Relaxed surfaces of Ac3As4AgMg (R3m)

Miller indices refer to the conventional cell with roughly a = 4.5 Å, c = 44.0 Å. A slab's termination, or an adsorbate's site, needn't be the most stable one. Unless it was free, the lattice is the bulk crystal's, which may come from another functional.

A (10-17) slab (12 Ac, 4 Ag, 16 As and 4 Mg atoms), relaxed in r2SCAN+rVV10 with the first 16 atoms held:
36
Lattice="4.4923 0 0 -2.2461 17.2807 0 0 0 27.7883" pbc="T T F"
As 0 10.565 11.903
Ac 2.246 12.716 12.099
As 0 15.044 12.186
Ac 2.246 17.257 12.344
As 2.246 2.302 12.432
Ac 0 4.522 12.586
As 2.246 6.828 12.686
Mg 0 8.354 13.267
Ag 0 11.262 14.521
As 2.246 12.609 15.213
Ac 0 14.76 15.409
As 2.246 17.087 15.496
Ac 2.246 2.02 15.654
As 0 4.345 15.742
Ac 2.246 6.565 15.896
As 0 8.872 15.996
As 2.246 8.568 8.526
Ag 0 7.275 8.602
Ac 0 10.711 8.833
As 2.246 13.019 8.924
Ac 0 15.213 9.081
As 0 0.248 9.182
Ac 2.246 2.454 9.311
As 0 4.733 9.452
Mg 2.246 6.267 9.976
Ag 2.246 9.206 11.147
Mg 2.246 10.376 16.542
Ag 2.246 13.466 17.778
As 0 14.761 18.619
Ac 2.246 16.928 18.627
As 2.246 1.895 18.818
Ac 0 4.109 18.868
As 2.246 6.383 19.058
Ac 0 8.564 19.092
As 2.246 10.825 19.216
Mg 0 12.248 19.155

A (11-20) slab (15 Ac, 5 Ag, 20 As and 5 Mg atoms), relaxed in r2SCAN+rVV10:
45
Lattice="7.7808 0 0 2.5936 14.7044 0 0 0 24.7845" pbc="T T F"
As 2.697 9.209 7.78
As 2.587 1.926 7.935
As 7.842 12.881 7.914
Ac 5.097 3.766 8.044
As 7.665 5.639 8.017
Ac 5.341 10.897 7.976
Ac 2.608 14.68 7.983
Ag 7.96 8.331 8.258
Mg 2.31 6.732 8.35
Ac 9.102 10.968 10.05
As 3.916 12.84 10.03
Ac 6.495 14.678 10.037
As 6.479 1.87 10.061
Ac 1.287 3.677 10.085
Ag 3.863 8.517 10.122
As 3.896 5.595 10.199
Mg 6.487 6.577 10.191
As 6.452 9.238 10.189
As 2.577 1.856 12.392
Ac 5.156 3.651 12.392
As 7.748 5.61 12.392
Mg 2.527 6.626 12.392
Ag 7.824 8.42 12.392
As 2.604 9.233 12.392
Ac 5.213 10.99 12.392
As 7.803 12.897 12.392
Ac 2.61 14.648 12.392
As 3.896 5.595 14.586
Mg 6.487 6.577 14.594
As 6.452 9.238 14.596
As 6.479 1.87 14.724
Ac 1.287 3.677 14.699
Ag 3.863 8.517 14.663
Ac 9.102 10.968 14.735
Ac 6.495 14.678 14.747
As 3.916 12.84 14.754
Mg 2.31 6.732 16.434
Ag 7.96 8.331 16.527
Ac 5.097 3.766 16.74
As 2.587 1.926 16.849
As 7.665 5.639 16.768
Ac 5.341 10.897 16.808
Ac 2.608 14.68 16.801
As 7.842 12.881 16.871
As 2.697 9.209 17.005

A (1 0 -1 10) slab (12 Ac, 4 Ag, 16 As and 4 Mg atoms), relaxed in r2SCAN+rVV10 with the first 18 atoms held:
36
Lattice="4.4923 0 0 0 19.6059 0 0 0 26.0688" pbc="T T F"
As 2.246 6.791 10.818
Ac 0 4.5 11.109
Mg 0 8.393 11.134
As 2.246 2.286 11.332
Ac 0 19.585 11.638
Ag 0 11.47 11.878
As 2.246 17.377 11.856
Ac 0 15.068 12.163
As 2.246 12.915 12.333
As 0 9.364 13.736
Ac 2.246 7.073 14.027
Mg 2.246 10.966 14.051
As 0 4.859 14.25
Ac 2.246 2.552 14.556
As 0 0.344 14.774
Ag 2.246 14.043 14.796
Ac 2.246 17.641 15.081
As 0 15.488 15.251
As 0 4.24 7.962
Ac 2.246 1.885 8.24
Mg 2.246 5.588 8.394
As 0 19.328 8.449
Ac 2.246 17.021 8.774
As 0 14.832 8.967
As 0 10.4 9.343
Ac 2.246 12.576 9.283
Ag 2.246 9.164 9.558
Mg 0 13.221 16.438
As 2.246 11.815 16.632
Ac 0 9.555 16.854
As 2.246 7.434 17.151
Ac 0 5.129 17.391
Ag 0 16.969 17.537
As 2.246 3.01 17.668
Ac 0 0.676 17.93
As 2.246 18.199 18.135

A (0001) slab (3 Ac, 1 Ag, 4 As and 1 Mg atoms), relaxed in r2SCAN+rVV10 with the first 3 atoms held:
9
Lattice="4.4923 0 0 -2.2461 3.8904 0 0 0 28.6891" pbc="T T F"
As 0 0 12.345
Ac 0 2.594 14.145
As 2.246 1.297 16.078
Ag 0 0 8.16
As 0 2.594 8.566
Ac 2.246 1.297 10.379
Ac 0 0 17.797
As 0 2.594 19.949
Mg 2.246 1.297 20.489
